Relaxed structures: Pnma LaAsTe(001) on Fd-3m Ge(100)

1 cell of LaAsTe(001) on 2 of Ge(100), with [010] along [011]; the film is strained by +1.3% and −4.4% in the plane and +1.1% along its normal. The learned potential PET-MAD placed the film on the substrate, for up to three pairs of terminations. DFT then relaxed up to 6 Å on each side of the interface, with the rest of the substrate held and the rest of the film rigid, and the same atoms of each slab alone.

The interface (10 As, 32 Ge, 4 H, 10 La and 10 Te atoms), relaxed in r2SCAN+rVV10:
66
Lattice="4.0008 0 0 0 8.0016 0 0 0 64" pbc="T T F"
H 1.194 2.016 7.659
H 2.812 2.007 7.664
H 1.194 6.016 7.659
H 2.812 6.008 7.664
Ge 0.005 2.009 8.603
Ge 0.005 6.01 8.603
Ge 0.003 0.008 9.981
Ge 0.003 4.009 9.981
Ge 2.004 0.005 11.39
Ge 2.004 4.005 11.39
Ge 2.001 2.005 12.811
Ge 2.001 6.005 12.811
Ge 0 2 14.227
Ge 0 6.001 14.227
Ge 0 0 15.642
Ge 0 4.001 15.642
Ge 2 0 17.056
Ge 2 4.001 17.056
Ge 2 2 18.471
Ge 2 6.001 18.471
Ge 0 2 19.885
Ge 0 6.001 19.885
Ge 0 0 21.3
Ge 0 4.001 21.3
Ge 2 0 22.714
Ge 2 4.001 22.714
Ge 2 2 24.129
Ge 2 6.001 24.129
Ge 0.006 6.009 25.536
Ge 0.002 1.993 25.573
Ge 3.983 4.022 26.959
Ge 3.993 7.979 27.004
Ge 1.982 4.138 28.418
Ge 1.996 7.919 28.475
Ge 2.444 2.047 29.634
Ge 2.035 6.02 29.996
Te 1.963 2.221 32.173
La 0.011 4.765 32.19
As 0.039 7.561 33.355
As 2.036 6.171 34.251
Te 0.061 3.563 35.34
La 2.061 1.041 35.412
La 2.064 5.041 37.412
Te 0.063 7.561 37.432
As 2.063 2.17 38.579
As 0.067 3.461 39.45
La 0.062 0.596 40.629
Te 2.06 6.077 40.603
La 0.06 4.598 42.642
Te 2.061 2.079 42.669
As 0.063 7.464 43.819
As 2.06 6.172 44.693
Te 0.065 3.564 45.836
La 2.063 1.042 45.859
La 2.064 5.041 47.882
Te 0.063 7.561 47.902
As 2.063 2.17 49.049
As 0.067 3.461 49.92
La 0.062 0.596 51.098
Te 2.06 6.077 51.073
Te 2.062 2.212 52.977
La 0.06 4.676 53.223
As 0.062 7.505 54.323
As 2.058 6.239 55.292
La 2.062 1.281 55.934
Te 0.057 3.532 56.513

The strained slab of Pnma LaAsTe(001) alone (10 As, 10 La and 10 Te atoms), relaxed in r2SCAN+rVV10:
30
Lattice="4.0008 0 0 0 8.0016 0 0 0 38.4" pbc="T T F"
Te 2.188 2.167 7.008
La 0.188 4.47 7.466
As 0.187 7.535 8.172
As 2.188 6.212 9.181
La 2.188 1.088 10.246
Te 0.187 3.563 10.445
La 2.188 5.173 12.365
Te 0.187 7.693 12.385
As 2.187 2.302 13.532
As 0.191 3.593 14.403
La 0.186 0.729 15.581
Te 2.184 6.21 15.556
Te 2.185 2.211 17.622
La 0.184 4.73 17.595
As 0.187 7.596 18.772
As 2.184 6.304 19.646
La 2.187 1.174 20.812
Te 0.189 3.696 20.788
La 2.188 5.173 22.835
Te 0.187 7.693 22.855
As 2.187 2.302 24.002
As 0.191 3.593 24.873
Te 2.184 6.21 26.026
La 0.186 0.729 26.051
Te 2.186 2.345 27.93
La 0.184 4.808 28.176
As 0.186 7.637 29.276
As 2.182 6.371 30.244
La 2.186 1.413 30.887
Te 0.181 3.664 31.466
